Relaxed structures from a DFT study of Mo at the (20-21)[1-210] symmetric tilt grain boundary in hcp Ru

They can include metastable forms and reference structures, such as a clean host or a free molecule. Learned potentials proposed many of the starting structures, and made any amorphous part.

A periodic cell (MoRu131), relaxed in r2SCAN with the first 18 atoms held:
132
Lattice="8.1123 0 0 -4.0562 8.8405 0 0 0 25.0707" pbc="T T T"
Ru 1.352 1.648 0
Ru 4.056 1.648 0
Ru 6.76 1.648 0
Ru -1.352 8.221 0
Ru 1.352 8.221 0
Ru 4.056 8.221 0
Ru -1.352 4.112 1.175
Ru 1.352 4.112 1.175
Ru 4.056 4.112 1.175
Ru -2.704 6.351 1.331
Ru 0 6.351 1.331
Ru 2.704 6.351 1.331
Ru -2.704 6.351 23.74
Ru 0 6.351 23.74
Ru 2.704 6.351 23.74
Ru -1.352 4.112 23.895
Ru 1.352 4.112 23.895
Ru 4.056 4.112 23.895
Ru 1.349 0.003 2.204
Ru 4.053 0.003 2.204
Ru 6.757 0.002 2.204
Ru 0 2.246 2.366
Ru 2.704 2.246 2.365
Ru 5.408 2.246 2.365
Ru -0.001 4.712 3.386
Ru 2.701 4.712 3.386
Ru 5.408 4.712 3.386
Ru -1.353 6.992 3.517
Ru 1.351 6.992 3.517
Ru 4.056 6.992 3.52
Ru -0.003 0.611 4.48
Ru 2.701 0.61 4.48
Ru 5.405 0.611 4.48
Ru 1.351 2.861 4.657
Ru 4.056 2.862 4.66
Ru 6.761 2.861 4.657
Ru -1.357 5.349 5.612
Ru 1.349 5.349 5.612
Ru 4.052 5.351 5.618
Ru -2.704 7.609 5.8
Ru 0 7.609 5.804
Ru 2.705 7.609 5.8
Ru 1.347 1.226 6.727
Ru 4.052 1.227 6.729
Ru 6.757 1.226 6.727
Ru 0 3.486 6.916
Ru 2.705 3.484 6.913
Ru 5.408 3.483 6.912
Ru -2.708 5.971 7.867
Ru -0.003 5.974 7.874
Ru 2.702 5.971 7.867
Ru -1.353 8.226 8.051
Ru 1.352 8.225 8.052
Ru 4.056 8.223 8.052
Ru -0.004 1.839 9.015
Ru 2.699 1.847 9.012
Ru 5.407 1.847 9.012
Ru -1.355 4.118 9.141
Ru 1.351 4.118 9.14
Ru 4.054 4.124 9.145
Ru -1.362 6.582 10.153
Ru 1.355 6.582 10.154
Ru 4.053 6.586 10.167
Ru -2.703 8.828 10.334
Ru -0.001 8.826 10.327
Ru 2.702 8.828 10.334
Ru 1.345 2.486 11.196
Ru 4.05 2.484 11.196
Ru 6.756 2.486 11.196
Ru -0.002 4.72 11.354
Ru 2.7 4.724 11.36
Ru 5.408 4.724 11.36
Ru -0.002 0.622 12.536
Ru 2.7 0.647 12.536
Ru 5.41 0.648 12.536
Ru -2.691 7.194 12.535
Mo -0.005 7.191 12.535
Ru 2.681 7.195 12.535
Ru -0.001 4.722 13.718
Ru 2.701 4.726 13.712
Ru 5.409 4.726 13.712
Ru 1.347 2.487 13.874
Ru 4.053 2.485 13.874
Ru 6.758 2.487 13.874
Ru -2.703 8.829 14.736
Ru -0.001 8.827 14.744
Ru 2.702 8.829 14.736
Ru -1.36 6.583 14.918
Ru 1.356 6.583 14.918
Ru 4.055 6.587 14.906
Ru -1.355 4.119 15.931
Ru 1.352 4.119 15.931
Ru 4.055 4.125 15.927
Ru -0.002 1.84 16.055
Ru 2.7 1.847 16.058
Ru 5.409 1.847 16.058
Ru -1.354 8.227 17.02
Ru 1.351 8.227 17.02
Ru 4.055 8.224 17.02
Ru -2.708 5.972 17.204
Ru -0.002 5.975 17.197
Ru 2.702 5.973 17.204
Ru 0.001 3.486 18.155
Ru 2.705 3.484 18.159
Ru 5.408 3.484 18.159
Ru 1.347 1.227 18.343
Ru 4.053 1.227 18.341
Ru 6.758 1.226 18.343
Ru -2.704 7.61 19.271
Ru 0 7.61 19.267
Ru 2.705 7.61 19.271
Ru -1.356 5.349 19.459
Ru 1.35 5.35 19.459
Ru 4.053 5.352 19.453
Ru 1.352 2.861 20.413
Ru 4.056 2.862 20.411
Ru 6.761 2.861 20.413
Ru -0.001 0.611 20.59
Ru 2.703 0.611 20.59
Ru 5.407 0.611 20.59
Ru -1.353 6.993 21.554
Ru 1.351 6.993 21.554
Ru 4.055 6.992 21.552
Ru -0.001 4.713 21.684
Ru 2.702 4.712 21.684
Ru 5.409 4.712 21.684
Ru -0.001 2.246 22.704
Ru 2.703 2.246 22.705
Ru 5.407 2.246 22.705
Ru 1.35 0.003 22.867
Ru 4.054 0.003 22.867
Ru 6.758 0.003 22.867

A periodic cell (MoRu131), relaxed in r2SCAN with the first 18 atoms held:
132
Lattice="8.1123 0 0 -4.0562 8.8405 0 0 0 25.0707" pbc="T T T"
Ru 1.352 1.648 0
Ru 4.056 1.648 0
Ru 6.76 1.648 0
Ru -1.352 8.221 0
Ru 1.352 8.221 0
Ru 4.056 8.221 0
Ru -1.352 4.112 1.175
Ru 1.352 4.112 1.175
Ru 4.056 4.112 1.175
Ru -2.704 6.351 1.331
Ru 0 6.351 1.331
Ru 2.704 6.351 1.331
Ru -2.704 6.351 23.74
Ru 0 6.351 23.74
Ru 2.704 6.351 23.74
Ru -1.352 4.112 23.895
Ru 1.352 4.112 23.895
Ru 4.056 4.112 23.895
Ru 1.35 0.002 2.203
Ru 4.053 0.004 2.208
Ru 6.756 0.002 2.203
Ru 0 2.247 2.367
Ru 2.704 2.247 2.364
Ru 5.407 2.247 2.364
Ru -0.002 4.715 3.388
Ru 2.703 4.712 3.387
Ru 5.406 4.712 3.387
Ru -1.352 6.991 3.517
Ru 1.351 6.991 3.516
Ru 4.055 6.992 3.52
Ru -0.004 0.612 4.481
Ru 2.7 0.61 4.475
Ru 5.405 0.609 4.475
Ru 1.352 2.862 4.659
Ru 4.056 2.861 4.66
Ru 6.759 2.862 4.659
Ru 4.052 5.349 5.617
Ru -1.361 5.355 5.614
Ru 1.352 5.355 5.614
Ru -2.703 7.608 5.803
Ru 0 7.609 5.803
Ru 2.704 7.607 5.803
Ru 1.356 1.225 6.725
Ru 4.051 1.223 6.734
Ru 6.748 1.225 6.726
Ru 0 3.49 6.909
Ru 2.701 3.483 6.919
Ru 5.412 3.483 6.919
Ru -2.705 5.975 7.87
Ru -0.004 5.967 7.876
Ru 2.698 5.975 7.87
Ru -1.355 8.225 8.057
Ru 1.353 8.226 8.057
Ru 4.055 8.22 8.051
Mo -0.004 1.845 9.025
Ru 2.707 1.843 9.012
Ru 5.397 1.844 9.013
Ru 4.053 4.127 9.147
Ru -1.359 4.131 9.153
Ru 1.354 4.132 9.154
Ru -1.351 6.588 10.169
Ru 1.343 6.588 10.169
Ru 4.053 6.602 10.165
Ru -2.699 8.831 10.34
Ru -0.001 8.832 10.336
Ru 2.697 8.831 10.34
Ru 1.354 2.49 11.224
Ru 4.05 2.491 11.208
Ru 6.746 2.491 11.225
Ru -0.002 4.714 11.363
Ru 2.705 4.733 11.359
Ru 5.403 4.733 11.359
Ru -0.002 0.616 12.539
Ru 2.706 0.612 12.544
Ru 5.403 0.612 12.544
Ru -2.709 7.185 12.544
Ru -0.004 7.183 12.538
Ru 2.699 7.185 12.545
Ru 0 4.724 13.719
Ru 2.702 4.722 13.716
Ru 5.409 4.721 13.716
Ru 1.348 2.482 13.877
Ru 4.053 2.484 13.872
Ru 6.757 2.482 13.877
Ru -2.704 8.832 14.745
Ru 0 8.831 14.747
Ru 2.703 8.832 14.745
Ru -1.354 6.588 14.907
Ru 1.35 6.588 14.908
Ru 4.054 6.587 14.906
Ru -1.354 4.124 15.93
Ru 1.352 4.123 15.93
Ru 4.055 4.123 15.929
Ru -0.001 1.842 16.057
Ru 2.703 1.843 16.059
Ru 5.407 1.843 16.059
Ru -1.353 8.224 17.022
Ru 1.351 8.224 17.022
Ru 4.055 8.223 17.021
Ru -2.707 5.973 17.2
Ru -0.002 5.974 17.2
Ru 2.702 5.974 17.2
Ru 0.001 3.485 18.156
Ru 2.705 3.485 18.157
Ru 5.409 3.485 18.157
Ru 1.349 1.226 18.343
Ru 4.053 1.226 18.343
Ru 6.757 1.226 18.343
Ru -2.704 7.609 19.27
Ru 0.001 7.608 19.27
Ru 2.705 7.609 19.27
Ru -1.355 5.349 19.457
Ru 1.349 5.349 19.457
Ru 4.053 5.349 19.456
Ru 1.352 2.861 20.413
Ru 4.056 2.861 20.413
Ru 6.761 2.861 20.413
Ru -0.001 0.611 20.59
Ru 2.703 0.611 20.591
Ru 5.407 0.611 20.591
Ru -1.353 6.992 21.554
Ru 1.351 6.992 21.554
Ru 4.055 6.992 21.554
Ru -0.001 4.713 21.683
Ru 2.703 4.712 21.683
Ru 5.407 4.712 21.683
Ru -0.001 2.246 22.705
Ru 2.704 2.246 22.705
Ru 5.407 2.247 22.705
Ru 1.35 0.003 22.867
Ru 4.054 0.003 22.867
Ru 6.758 0.003 22.867

A periodic cell (MoRu131), relaxed in r2SCAN with the first 18 atoms held:
132
Lattice="8.1123 0 0 -4.0562 8.8405 0 0 0 25.0707" pbc="T T T"
Ru 1.352 1.648 0
Ru 4.056 1.648 0
Ru 6.76 1.648 0
Ru -1.352 8.221 0
Ru 1.352 8.221 0
Ru 4.056 8.221 0
Ru -1.352 4.112 1.175
Ru 1.352 4.112 1.175
Ru 4.056 4.112 1.175
Ru -2.704 6.351 1.331
Ru 0 6.351 1.331
Ru 2.704 6.351 1.331
Ru -2.704 6.351 23.74
Ru 0 6.351 23.74
Ru 2.704 6.351 23.74
Ru -1.352 4.112 23.895
Ru 1.352 4.112 23.895
Ru 4.056 4.112 23.895
Ru 1.349 0 2.205
Ru 4.054 0.001 2.205
Ru 6.757 0.001 2.204
Ru 0 2.245 2.364
Ru 2.703 2.245 2.364
Ru 5.408 2.246 2.367
Ru -0.003 4.709 3.385
Ru 2.704 4.709 3.385
Ru 5.407 4.713 3.391
Ru -1.353 6.991 3.517
Ru 1.351 6.99 3.519
Ru 4.056 6.991 3.517
Ru -0.003 0.607 4.481
Ru 2.701 0.608 4.48
Ru 5.405 0.609 4.482
Ru 1.352 2.857 4.659
Ru 4.057 2.856 4.656
Ru 6.76 2.856 4.656
Ru -1.357 5.343 5.609
Ru 1.348 5.346 5.615
Ru 4.053 5.343 5.609
Ru -2.704 7.604 5.803
Ru 0 7.605 5.803
Ru 2.704 7.604 5.802
Ru 1.348 1.22 6.732
Ru 4.049 1.224 6.728
Ru 6.76 1.224 6.728
Ru -0.001 3.479 6.915
Ru 2.706 3.479 6.915
Ru 5.409 3.479 6.917
Ru -2.707 5.964 7.875
Ru -0.011 5.963 7.867
Ru 2.71 5.964 7.867
Ru -1.35 8.213 8.056
Ru 1.352 8.212 8.052
Ru 4.054 8.212 8.056
Ru -0.006 1.836 9.009
Ru 2.703 1.836 9.009
Ru 5.404 1.828 9.019
Ru -1.35 4.118 9.147
Ru 1.35 4.112 9.133
Ru 4.051 4.118 9.146
Ru -1.363 6.574 10.164
Mo 1.348 6.583 10.187
Ru 4.059 6.574 10.164
Ru -2.705 8.828 10.331
Ru -0.007 8.833 10.336
Ru 2.709 8.834 10.336
Ru 1.346 2.486 11.195
Ru 4.051 2.474 11.202
Ru 6.753 2.473 11.202
Ru -0.007 4.705 11.374
Ru 2.708 4.705 11.375
Ru 5.406 4.71 11.364
Ru 0.004 0.621 12.54
Ru 2.696 0.62 12.541
Ru 5.406 0.609 12.54
Ru -2.709 7.189 12.533
Ru -0.013 7.195 12.555
Ru 2.708 7.194 12.555
Ru 0 4.739 13.728
Ru 2.702 4.739 13.728
Ru 5.407 4.735 13.716
Ru 1.348 2.491 13.866
Ru 4.052 2.491 13.864
Ru 6.757 2.491 13.864
Ru 1.351 0.003 14.747
Ru 4.055 0.004 14.747
Ru 6.76 0.004 14.747
Ru -1.357 6.599 14.914
Ru 1.35 6.607 14.908
Ru 4.056 6.599 14.914
Ru -1.354 4.128 15.926
Ru 1.351 4.132 15.927
Ru 4.055 4.128 15.926
Ru -0.001 1.85 16.057
Ru 2.701 1.851 16.057
Ru 5.406 1.854 16.056
Ru -1.354 8.232 17.024
Ru 1.351 8.231 17.022
Ru 4.055 8.232 17.024
Ru -2.707 5.981 17.2
Ru -0.004 5.981 17.202
Ru 2.702 5.981 17.202
Ru 0 3.491 18.156
Ru 2.704 3.491 18.156
Ru 5.409 3.491 18.156
Ru 1.349 1.233 18.343
Ru 4.053 1.232 18.343
Ru 6.757 1.232 18.343
Ru -2.704 7.614 19.269
Ru 0.001 7.614 19.27
Ru 2.705 7.614 19.27
Ru -1.355 5.354 19.457
Ru 1.349 5.354 19.457
Ru 4.053 5.354 19.457
Ru 1.352 2.865 20.413
Ru 4.056 2.865 20.413
Ru 6.76 2.865 20.413
Ru -0.001 0.614 20.591
Ru 2.703 0.614 20.591
Ru 5.407 0.615 20.59
Ru -1.353 6.995 21.554
Ru 1.351 6.995 21.554
Ru 4.055 6.995 21.554
Ru -0.001 4.715 21.683
Ru 2.703 4.715 21.683
Ru 5.407 4.714 21.684
Ru -0.001 2.248 22.704
Ru 2.703 2.248 22.704
Ru 5.407 2.248 22.704
Ru 1.35 0.004 22.867
Ru 4.054 0.004 22.867
Ru 6.758 0.004 22.867

A periodic cell (MoRu131), relaxed in r2SCAN with the first 18 atoms held:
132
Lattice="8.1123 0 0 -4.0562 8.8405 0 0 0 25.0707" pbc="T T T"
Ru 1.352 1.648 0
Ru 4.056 1.648 0
Ru 6.76 1.648 0
Ru -1.352 8.221 0
Ru 1.352 8.221 0
Ru 4.056 8.221 0
Ru -1.352 4.112 1.175
Ru 1.352 4.112 1.175
Ru 4.056 4.112 1.175
Ru -2.704 6.351 1.331
Ru 0 6.351 1.331
Ru 2.704 6.351 1.331
Ru -2.704 6.351 23.74
Ru 0 6.351 23.74
Ru 2.704 6.351 23.74
Ru -1.352 4.112 23.895
Ru 1.352 4.112 23.895
Ru 4.056 4.112 23.895
Ru 1.349 -0.001 2.205
Ru 4.053 0 2.204
Ru 6.758 -0.001 2.205
Ru -0.001 2.244 2.364
Ru 2.703 2.243 2.364
Ru 5.408 2.243 2.364
Ru -0.001 4.707 3.387
Ru 2.703 4.708 3.388
Ru 5.406 4.708 3.387
Ru -1.353 6.986 3.518
Ru 1.351 6.987 3.518
Ru 4.055 6.987 3.519
Ru -0.003 0.605 4.479
Ru 2.702 0.604 4.48
Ru 5.404 0.604 4.481
Ru 1.352 2.853 4.656
Ru 4.056 2.856 4.662
Ru 6.76 2.853 4.656
Ru -1.357 5.341 5.615
Ru 1.348 5.341 5.614
Ru 4.052 5.343 5.614
Ru -2.704 7.6 5.802
Ru 0 7.598 5.802
Ru 2.704 7.6 5.802
Ru 1.348 1.215 6.727
Ru 4.051 1.212 6.727
Ru 6.756 1.215 6.727
Ru 0 3.475 6.915
Ru 2.705 3.474 6.911
Ru 5.408 3.474 6.911
Ru -2.707 5.963 7.874
Ru -0.004 5.958 7.879
Ru 2.7 5.963 7.874
Ru -1.35 8.21 8.054
Ru 1.348 8.21 8.054
Ru 4.056 8.214 8.053
Ru -0.004 1.836 9.013
Ru 2.704 1.825 9.009
Ru 5.401 1.824 9.009
Ru -1.353 4.105 9.133
Ru 1.349 4.104 9.133
Ru 4.054 4.106 9.136
Ru -1.352 6.563 10.177
Ru 1.344 6.564 10.177
Ru 4.052 6.578 10.16
Ru -2.707 8.816 10.327
Ru -0.002 8.802 10.338
Ru 2.704 8.816 10.327
Ru 1.352 2.458 11.19
Ru 4.05 2.467 11.192
Ru 6.748 2.458 11.19
Mo -0.002 4.67 11.428
Ru 2.729 4.711 11.356
Ru 5.379 4.712 11.356
Ru -0.002 0.619 12.534
Ru 2.704 0.618 12.539
Ru 5.404 0.618 12.539
Ru -2.708 7.19 12.535
Ru 2.697 7.19 12.535
Ru -0.005 7.204 12.554
Ru 2.686 4.741 13.711
Ru 5.425 4.741 13.71
Ru -0.001 4.764 13.771
Ru 1.344 2.5 13.86
Ru 4.053 2.496 13.86
Ru 6.762 2.499 13.86
Ru 1.347 0.012 14.743
Ru 4.056 0.012 14.743
Ru 6.764 0.012 14.743
Ru -1.366 6.622 14.918
Ru 1.362 6.622 14.918
Ru 4.054 6.604 14.901
Ru -1.361 4.132 15.938
Ru 1.359 4.132 15.938
Ru 4.056 4.137 15.918
Ru -0.001 1.857 16.058
Ru 2.703 1.857 16.052
Ru 5.406 1.857 16.052
Ru -1.354 8.238 17.024
Ru 1.351 8.238 17.024
Ru 4.055 8.237 17.018
Ru -2.708 5.988 17.201
Ru -0.002 5.986 17.2
Ru 2.704 5.988 17.201
Ru 0 3.497 18.158
Ru 2.706 3.497 18.154
Ru 5.408 3.498 18.153
Ru 1.349 1.238 18.341
Ru 4.053 1.239 18.342
Ru 6.758 1.238 18.341
Ru -2.704 7.619 19.27
Ru 0.001 7.618 19.269
Ru 2.705 7.619 19.27
Ru -1.356 5.359 19.456
Ru 1.35 5.359 19.456
Ru 4.053 5.357 19.457
Ru 1.353 2.869 20.412
Ru 4.056 2.868 20.415
Ru 6.76 2.869 20.412
Ru -0.001 0.619 20.59
Ru 2.703 0.618 20.59
Ru 5.407 0.618 20.59
Ru -1.353 6.998 21.554
Ru 1.351 6.998 21.554
Ru 4.055 6.998 21.554
Ru -0.001 4.717 21.683
Ru 2.703 4.717 21.683
Ru 5.407 4.717 21.683
Ru -0.001 2.25 22.703
Ru 2.703 2.249 22.703
Ru 5.407 2.249 22.703
Ru 1.35 0.006 22.868
Ru 4.054 0.005 22.867
Ru 6.758 0.005 22.867

A periodic cell (MoRu131), relaxed in r2SCAN with the first 18 atoms held:
132
Lattice="8.1123 0 0 -4.0562 8.8405 0 0 0 25.0707" pbc="T T T"
Ru 1.352 1.648 0
Ru 4.056 1.648 0
Ru 6.76 1.648 0
Ru -1.352 8.221 0
Ru 1.352 8.221 0
Ru 4.056 8.221 0
Ru -1.352 4.112 1.175
Ru 1.352 4.112 1.175
Ru 4.056 4.112 1.175
Ru -2.704 6.351 1.331
Ru 0 6.351 1.331
Ru 2.704 6.351 1.331
Ru -2.704 6.351 23.74
Ru 0 6.351 23.74
Ru 2.704 6.351 23.74
Ru -1.352 4.112 23.895
Ru 1.352 4.112 23.895
Ru 4.056 4.112 23.895
Ru 1.348 0.003 2.205
Ru 4.053 0.003 2.204
Ru 6.758 0.003 2.205
Ru 0 2.248 2.366
Ru 2.704 2.246 2.366
Ru 5.408 2.246 2.365
Ru -0.001 4.713 3.387
Ru 2.704 4.712 3.387
Ru 5.406 4.712 3.387
Ru -1.352 6.992 3.517
Ru 1.352 6.992 3.516
Ru 4.056 6.995 3.523
Ru -0.003 0.613 4.479
Ru 2.7 0.612 4.481
Ru 5.406 0.612 4.48
Ru 1.351 2.862 4.658
Ru 4.056 2.861 4.66
Ru 6.761 2.862 4.657
Ru 4.052 5.349 5.614
Ru -1.356 5.351 5.613
Ru 1.348 5.351 5.613
Ru -2.708 7.607 5.796
Ru 0 7.61 5.804
Ru 2.709 7.607 5.796
Ru 1.346 1.228 6.73
Ru 4.052 1.227 6.732
Ru 6.758 1.228 6.73
Ru 0.001 3.489 6.918
Ru 2.708 3.489 6.911
Ru 5.406 3.49 6.911
Ru -2.708 5.97 7.874
Ru -0.003 5.976 7.874
Ru 2.703 5.971 7.874
Ru -1.35 8.222 8.044
Ru 1.35 8.221 8.045
Ru 4.056 8.218 8.057
Ru -0.004 1.847 9.016
Ru 2.696 1.845 9.011
Ru 5.409 1.845 9.012
Ru -1.349 4.122 9.146
Ru 1.346 4.122 9.147
Ru 4.054 4.11 9.152
Ru -1.357 6.58 10.163
Ru 1.352 6.58 10.163
Ru 4.053 6.583 10.167
Ru -2.716 8.834 10.34
Mo 0 8.83 10.338
Ru 2.715 8.833 10.34
Ru 1.35 2.479 11.207
Ru 4.05 2.489 11.212
Ru 6.751 2.479 11.207
Ru -0.001 4.725 11.357
Ru 2.698 4.727 11.364
Ru 5.412 4.727 11.363
Ru -0.001 0.616 12.546
Ru 2.696 0.616 12.548
Ru 5.412 0.616 12.548
Ru -2.705 7.192 12.538
Ru -0.005 7.17 12.538
Ru 2.696 7.192 12.539
Ru -0.001 4.719 13.717
Ru 2.702 4.725 13.713
Ru 5.408 4.726 13.713
Ru 1.349 2.488 13.872
Ru 4.052 2.482 13.872
Ru 6.756 2.487 13.871
Ru -0.001 8.828 14.743
Ru -2.706 8.829 14.752
Ru 2.704 8.829 14.752
Ru -1.356 6.587 14.912
Ru 1.352 6.587 14.912
Ru 4.054 6.587 14.905
Ru -1.355 4.122 15.929
Ru 1.351 4.122 15.929
Ru 4.055 4.121 15.926
Ru -0.002 1.843 16.058
Ru 2.703 1.843 16.059
Ru 5.406 1.843 16.059
Ru -1.353 8.224 17.024
Ru 1.35 8.224 17.024
Ru 4.055 8.225 17.019
Ru -2.707 5.974 17.199
Ru -0.003 5.973 17.201
Ru 2.701 5.973 17.199
Ru 0 3.485 18.156
Ru 2.705 3.486 18.156
Ru 5.408 3.486 18.156
Ru 1.349 1.226 18.343
Ru 4.053 1.225 18.343
Ru 6.757 1.226 18.343
Ru -2.704 7.608 19.27
Ru 0 7.608 19.27
Ru 2.705 7.608 19.27
Ru -1.355 5.349 19.456
Ru 1.349 5.349 19.456
Ru 4.053 5.349 19.456
Ru 1.352 2.861 20.413
Ru 4.056 2.86 20.413
Ru 6.76 2.86 20.413
Ru -0.002 0.611 20.59
Ru 2.702 0.611 20.591
Ru 5.407 0.611 20.591
Ru -1.354 6.992 21.554
Ru 1.351 6.992 21.554
Ru 4.055 6.992 21.554
Ru -0.001 4.712 21.683
Ru 2.703 4.712 21.683
Ru 5.407 4.712 21.683
Ru -0.001 2.247 22.705
Ru 2.703 2.246 22.704
Ru 5.407 2.246 22.705
Ru 1.35 0.003 22.867
Ru 4.054 0.002 22.867
Ru 6.758 0.003 22.867

A periodic cell (MoRu131), relaxed in r2SCAN with the first 18 atoms held:
132
Lattice="8.1123 0 0 -4.0562 8.8405 0 0 0 25.0707" pbc="T T T"
Ru 1.352 1.648 0
Ru 4.056 1.648 0
Ru 6.76 1.648 0
Ru -1.352 8.221 0
Ru 1.352 8.221 0
Ru 4.056 8.221 0
Ru -1.352 4.112 1.175
Ru 1.352 4.112 1.175
Ru 4.056 4.112 1.175
Ru -2.704 6.351 1.331
Ru 0 6.351 1.331
Ru 2.704 6.351 1.331
Ru -2.704 6.351 23.74
Ru 0 6.351 23.74
Ru 2.704 6.351 23.74
Ru -1.352 4.112 23.895
Ru 1.352 4.112 23.895
Ru 4.056 4.112 23.895
Ru 1.349 0.005 2.204
Ru 4.052 0.005 2.203
Ru 6.759 0.004 2.203
Ru 0 2.248 2.366
Ru 2.703 2.248 2.365
Ru 5.408 2.249 2.37
Ru -0.001 4.715 3.387
Ru 2.702 4.715 3.386
Ru 5.407 4.716 3.388
Ru -1.353 6.996 3.517
Ru 1.351 6.998 3.519
Ru 4.056 6.997 3.517
Ru -0.005 0.616 4.477
Ru 2.702 0.617 4.477
Ru 5.405 0.619 4.486
Ru 1.352 2.868 4.661
Ru 4.056 2.868 4.656
Ru 6.76 2.868 4.656
Ru -1.358 5.357 5.613
Ru 1.348 5.359 5.615
Ru 4.053 5.357 5.613
Ru -2.704 7.617 5.804
Ru 0 7.615 5.799
Ru 2.705 7.615 5.799
Ru 1.348 1.238 6.734
Ru 4.052 1.235 6.724
Ru 6.756 1.235 6.724
Ru -0.001 3.498 6.914
Ru 2.705 3.498 6.914
Ru 5.409 3.496 6.915
Ru -2.707 5.98 7.875
Ru -0.005 5.989 7.871
Ru 2.703 5.989 7.872
Ru 1.351 8.235 8.047
Ru -1.353 8.232 8.052
Ru 4.056 8.231 8.052
Ru 5.404 1.848 9.018
Ru -0.013 1.851 9.001
Ru 2.709 1.852 9
Ru 1.35 4.128 9.146
Ru -1.351 4.124 9.153
Ru 4.051 4.124 9.153
Ru -1.359 6.614 10.153
Ru 1.349 6.604 10.153
Ru 4.056 6.614 10.152
Ru 1.351 0.021 10.327
Ru 4.051 0.012 10.334
Ru 6.764 0.012 10.334
Ru 4.045 2.491 11.21
Ru 6.759 2.492 11.21
Mo 1.346 2.519 11.253
Ru 5.406 4.744 11.344
Ru -0.014 4.769 11.343
Ru 2.714 4.769 11.344
Ru 5.406 0.611 12.539
Ru -2.709 7.189 12.533
Ru -0.001 7.183 12.544
Ru 2.696 7.183 12.545
Ru -0.014 0.602 12.55
Ru 2.714 0.602 12.55
Ru 0.004 4.7 13.702
Ru 2.699 4.7 13.702
Ru 5.407 4.708 13.7
Ru 1.349 2.465 13.896
Ru 4.048 2.47 13.872
Ru 6.761 2.47 13.872
Ru -2.705 8.818 14.749
Ru 0.002 8.818 14.752
Ru 2.701 8.818 14.752
Ru -1.353 6.569 14.898
Ru 1.35 6.569 14.902
Ru 4.054 6.569 14.899
Ru -1.353 4.114 15.926
Ru 1.351 4.111 15.935
Ru 4.054 4.114 15.927
Ru -0.004 1.829 16.073
Ru 2.705 1.83 16.073
Ru 5.406 1.837 16.054
Ru -1.354 8.21 17.021
Ru 1.351 8.213 17.018
Ru 4.055 8.21 17.021
Ru -2.707 5.962 17.197
Ru -0.003 5.963 17.199
Ru 2.701 5.963 17.199
Ru 0 3.478 18.158
Ru 2.705 3.478 18.158
Ru 5.409 3.476 18.154
Ru 1.349 1.216 18.343
Ru 4.052 1.216 18.343
Ru 6.758 1.216 18.343
Ru -2.704 7.601 19.27
Ru 0.001 7.601 19.271
Ru 2.704 7.601 19.271
Ru -1.356 5.342 19.456
Ru 1.349 5.343 19.456
Ru 4.054 5.342 19.456
Ru 1.352 2.855 20.413
Ru 4.057 2.855 20.413
Ru 6.76 2.855 20.413
Ru -0.002 0.605 20.591
Ru 2.703 0.605 20.591
Ru 5.407 0.605 20.592
Ru -1.353 6.988 21.553
Ru 1.351 6.988 21.554
Ru 4.055 6.988 21.553
Ru -0.001 4.708 21.683
Ru 2.703 4.708 21.683
Ru 5.407 4.708 21.683
Ru -0.001 2.244 22.705
Ru 2.703 2.244 22.706
Ru 5.407 2.244 22.706
Ru 1.35 0 22.866
Ru 4.054 0 22.866
Ru 6.758 0 22.866
